Relaxed structures from a DFT study of Ti(CH3NCH2)(N(CH3)2) adsorbed on Si-terminated TiSi(210) (axes b < c < a)

They can include metastable forms and reference structures, such as a clean host or a free molecule. Learned potentials proposed many of the starting structures, and made any amorphous part.

A slab (C4H11N2Si32Ti33), relaxed in rev-vdW-DF2 with the first 36 atoms held:
82
Lattice="10.9641 0 0 -4.5495 8.8918 0 0 0 27.5" pbc="T T F"
Si -0.157 1.901 6
Si 4.657 3.206 6
Si -2.432 6.347 6
Si 2.382 7.652 6
Ti 2.087 3.151 6.142
Ti 6.984 4.295 6.142
Ti -0.188 7.597 6.142
Ti 4.709 8.741 6.142
Ti 1.447 0.019 6.636
Ti 6.344 1.162 6.636
Ti -0.828 4.465 6.636
Ti 4.069 5.608 6.636
Si 3.774 1.107 6.778
Si 8.588 2.413 6.778
Si 1.499 5.553 6.778
Si 6.313 6.859 6.778
Si 8.401 0.67 8.426
Si 2.251 1.975 8.426
Si 6.126 5.116 8.426
Si -0.024 6.421 8.426
Ti -0.319 1.92 8.568
Ti 4.578 3.064 8.568
Ti -2.594 6.366 8.568
Ti 2.303 7.51 8.568
Ti 7.73 3.234 9.062
Ti 1.663 4.377 9.062
Ti 5.455 7.68 9.062
Ti -0.612 8.823 9.062
Si 6.182 1.181 9.204
Si -0.907 4.322 9.204
Si 3.907 5.627 9.204
Si -3.182 8.768 9.204
Si -0.155 0.744 10.852
Si 3.72 3.885 10.852
Si -2.43 5.19 10.852
Si 1.445 8.331 10.852
Ti 8.241 0.661 11.026
Ti 2.17 1.827 11.033
Ti 5.958 5.161 11.003
Ti -0.103 6.274 11.028
Ti 5.324 1.997 11.507
Ti -0.731 3.142 11.505
Ti 3.057 6.462 11.508
Ti -3.023 7.586 11.496
Si 7.666 3.089 11.639
Si 1.521 4.361 11.61
Si -0.762 8.795 11.614
Si 5.363 7.571 11.712
Si 6.131 3.941 13.243
Ti -0.203 0.66 13.364
Ti 3.575 3.95 13.367
Ti -2.512 5.081 13.35
Ti 1.295 8.382 13.354
Si 1.312 2.746 13.509
Si -0.981 7.177 13.506
Si 3.906 8.405 13.555
Ti 2.894 0.817 13.739
Ti 0.649 5.284 13.742
Ti 7.819 1.994 13.992
Ti 5.577 6.284 14.055
Si -3.215 7.651 14.149
Si 5.168 1.868 14.183
Si -0.91 3.221 14.172
Si 2.897 6.334 14.152
Ti 6.186 3.725 15.718
H 7.63 1.092 15.968
N 5.684 5.692 16.174
C 7.655 2.178 16.301
H 4.224 4.13 16.428
H 7.477 6.706 16.664
H 8.634 2.385 16.765
H 3.604 5.718 16.756
C 4.528 5.128 16.879
N 6.533 2.532 17.112
C 6.497 6.492 17.109
H 6.01 7.458 17.335
H 5.977 0.716 18.013
H 4.734 4.97 17.952
H 6.648 5.949 18.061
C 6.192 1.768 18.282
H 5.299 2.192 18.767
H 7.021 1.764 19.014

A slab (C4H11N2Si32Ti33), relaxed in rev-vdW-DF2 with the first 36 atoms held:
82
Lattice="10.9641 0 0 -4.5495 8.8918 0 0 0 27.5" pbc="T T F"
Si -0.157 1.901 6
Si 4.657 3.206 6
Si -2.432 6.347 6
Si 2.382 7.652 6
Ti 2.087 3.151 6.142
Ti 6.984 4.295 6.142
Ti -0.188 7.597 6.142
Ti 4.709 8.741 6.142
Ti 1.447 0.019 6.636
Ti 6.344 1.162 6.636
Ti -0.828 4.465 6.636
Ti 4.069 5.608 6.636
Si 3.774 1.107 6.778
Si 8.588 2.413 6.778
Si 1.499 5.553 6.778
Si 6.313 6.859 6.778
Si 8.401 0.67 8.426
Si 2.251 1.975 8.426
Si 6.126 5.116 8.426
Si -0.024 6.421 8.426
Ti -0.319 1.92 8.568
Ti 4.578 3.064 8.568
Ti -2.594 6.366 8.568
Ti 2.303 7.51 8.568
Ti 7.73 3.234 9.062
Ti 1.663 4.377 9.062
Ti 5.455 7.68 9.062
Ti -0.612 8.823 9.062
Si 6.182 1.181 9.204
Si -0.907 4.322 9.204
Si 3.907 5.627 9.204
Si -3.182 8.768 9.204
Si -0.155 0.744 10.852
Si 3.72 3.885 10.852
Si -2.43 5.19 10.852
Si 1.445 8.331 10.852
Ti 8.236 0.69 11.028
Ti 2.152 1.85 11.026
Ti 5.959 5.133 11.033
Ti -0.085 6.255 11.009
Ti 5.331 2.018 11.499
Ti -0.723 3.139 11.503
Ti 3.041 6.445 11.507
Ti -3.023 7.595 11.498
Si 7.639 3.129 11.609
Si 5.345 7.571 11.615
Si -0.766 8.861 11.641
Si 1.524 4.362 11.717
Si -0.968 7.109 13.238
Ti -0.199 0.596 13.343
Ti 1.312 8.323 13.349
Ti 3.629 3.903 13.363
Ti -2.458 5.027 13.385
Si 6.209 3.908 13.507
Si 3.908 8.341 13.508
Si 1.366 2.682 13.564
Ti 7.882 1.879 13.733
Ti 5.564 6.313 13.743
Ti 3.014 0.727 14.004
Si 5.29 1.838 14.15
Si -0.908 3.064 14.142
Ti 0.585 5.279 14.077
Si 2.974 6.258 14.173
Si -3.216 7.546 14.152
Ti -1.134 7.187 15.683
N 0.056 5.515 16.12
N 3.214 0.265 16.176
H -1.837 4.467 16.287
H 1.216 0.903 16.429
H 0.61 8.315 16.45
C -1.271 5.337 16.643
H 5.079 1.119 16.835
H 2.019 6.019 16.767
C 4.477 0.193 16.908
C 2.175 0.938 16.965
H 2.438 1.999 17.135
C 1.116 5.514 17.14
H 1.388 4.477 17.406
H -1.337 5.455 17.742
H 2.041 0.456 17.953
H -0.228 8.829 17.975
H 0.777 6.017 18.066

A slab (C4H11N2Si32Ti33), relaxed in rev-vdW-DF2 with the first 36 atoms held:
82
Lattice="10.9641 0 0 -4.5495 8.8918 0 0 0 27.5" pbc="T T F"
Si -0.157 1.901 6
Si 4.657 3.206 6
Si -2.432 6.347 6
Si 2.382 7.652 6
Ti 2.087 3.151 6.142
Ti 6.984 4.295 6.142
Ti -0.188 7.597 6.142
Ti 4.709 8.741 6.142
Ti 1.447 0.019 6.636
Ti 6.344 1.162 6.636
Ti -0.828 4.465 6.636
Ti 4.069 5.608 6.636
Si 3.774 1.107 6.778
Si 8.588 2.413 6.778
Si 1.499 5.553 6.778
Si 6.313 6.859 6.778
Si 8.401 0.67 8.426
Si 2.251 1.975 8.426
Si 6.126 5.116 8.426
Si -0.024 6.421 8.426
Ti -0.319 1.92 8.568
Ti 4.578 3.064 8.568
Ti -2.594 6.366 8.568
Ti 2.303 7.51 8.568
Ti 7.73 3.234 9.062
Ti 1.663 4.377 9.062
Ti 5.455 7.68 9.062
Ti -0.612 8.823 9.062
Si 6.182 1.181 9.204
Si -0.907 4.322 9.204
Si 3.907 5.627 9.204
Si -3.182 8.768 9.204
Si -0.155 0.744 10.852
Si 3.72 3.885 10.852
Si -2.43 5.19 10.852
Si 1.445 8.331 10.852
Ti 8.237 0.666 11.026
Ti 2.17 1.828 11.033
Ti 5.956 5.165 11.007
Ti -0.105 6.277 11.031
Ti 5.32 1.994 11.499
Ti -0.728 3.141 11.494
Ti 3.055 6.464 11.508
Ti -3.026 7.585 11.514
Si 7.668 3.089 11.641
Si 1.522 4.364 11.608
Si -0.765 8.794 11.615
Si 5.36 7.579 11.705
Si 6.133 3.95 13.234
Ti -2.518 5.092 13.345
Ti 1.293 8.387 13.349
Ti -0.203 0.661 13.366
Ti 3.57 3.964 13.382
Si 1.317 2.749 13.496
Si -0.981 7.183 13.516
Si 3.896 8.428 13.549
Ti 2.897 0.821 13.743
Ti 0.65 5.289 13.741
Ti 7.828 2.018 14.015
Ti 5.593 6.3 14.001
Si -0.901 3.217 14.142
Si 5.159 1.886 14.163
Si 2.891 6.344 14.151
Si -3.211 7.661 14.197
Ti 6.057 3.838 15.691
H 4.799 6.63 15.973
N 7.562 2.517 16.161
C 5.546 5.861 16.331
H 6.896 0.532 16.444
H 8.004 4.59 16.432
H -1.605 3.54 16.756
C 8.26 3.586 16.874
N 4.913 4.701 16.888
C 7.503 1.288 16.962
H 6.267 6.372 16.996
H 8.514 0.871 17.121
H 2.996 5.405 17.387
C 3.827 4.818 17.827
H 7.995 3.602 17.947
H 7.048 1.479 17.953
H 3.448 3.821 18.093
H 4.153 5.335 18.749

A slab (C4H11N2Si32Ti33), relaxed in rev-vdW-DF2 with the first 36 atoms held:
82
Lattice="10.9641 0 0 -4.5495 8.8918 0 0 0 27.5" pbc="T T F"
Si -0.157 1.901 6
Si 4.657 3.206 6
Si -2.432 6.347 6
Si 2.382 7.652 6
Ti 2.087 3.151 6.142
Ti 6.984 4.295 6.142
Ti -0.188 7.597 6.142
Ti 4.709 8.741 6.142
Ti 1.447 0.019 6.636
Ti 6.344 1.162 6.636
Ti -0.828 4.465 6.636
Ti 4.069 5.608 6.636
Si 3.774 1.107 6.778
Si 8.588 2.413 6.778
Si 1.499 5.553 6.778
Si 6.313 6.859 6.778
Si 8.401 0.67 8.426
Si 2.251 1.975 8.426
Si 6.126 5.116 8.426
Si -0.024 6.421 8.426
Ti -0.319 1.92 8.568
Ti 4.578 3.064 8.568
Ti -2.594 6.366 8.568
Ti 2.303 7.51 8.568
Ti 7.73 3.234 9.062
Ti 1.663 4.377 9.062
Ti 5.455 7.68 9.062
Ti -0.612 8.823 9.062
Si 6.182 1.181 9.204
Si -0.907 4.322 9.204
Si 3.907 5.627 9.204
Si -3.182 8.768 9.204
Si -0.155 0.744 10.852
Si 3.72 3.885 10.852
Si -2.43 5.19 10.852
Si 1.445 8.331 10.852
Ti 8.236 0.718 11.005
Ti 2.167 1.83 11.029
Ti 5.965 5.106 11.031
Ti -0.106 6.277 11.034
Ti 5.332 2.015 11.504
Ti -0.75 3.141 11.503
Ti 3.048 6.439 11.504
Ti -2.998 7.588 11.491
Si 1.51 4.354 11.614
Si 5.406 7.524 11.648
Si -0.754 8.814 11.603
Si 7.631 3.131 11.708
Si 3.849 8.384 13.215
Ti -0.261 0.652 13.368
Ti 3.566 3.957 13.355
Ti -2.465 5.107 13.359
Ti 1.294 8.416 13.359
Si 1.296 2.737 13.51
Si -0.954 7.202 13.501
Si 6.186 3.972 13.562
Ti 2.936 0.851 13.734
Ti 0.619 5.268 13.741
Ti 7.852 1.84 14.027
Ti 5.554 6.432 14.052
Si -3.178 7.689 14.13
Si 5.175 1.914 14.154
Si -0.939 3.211 14.155
Si 2.873 6.351 14.218
Ti 3.97 8.296 15.617
N 7.874 1.286 16.188
C 5.662 5.639 16.157
N 5.283 6.984 16.249
H 4.865 4.908 16.319
H 2.005 8.491 16.394
H 6.621 5.382 16.623
H 9.482 2.566 16.687
H 5.795 1.118 16.75
H -3.773 7.782 16.791
H 10.414 0.042 16.892
C 6.769 0.611 16.866
C 8.526 2.228 17.108
C 6.125 7.863 17.069
H 7.896 3.121 17.277
H 6.978 0.45 17.941
H 8.712 1.758 18.094
H 5.989 7.635 18.14
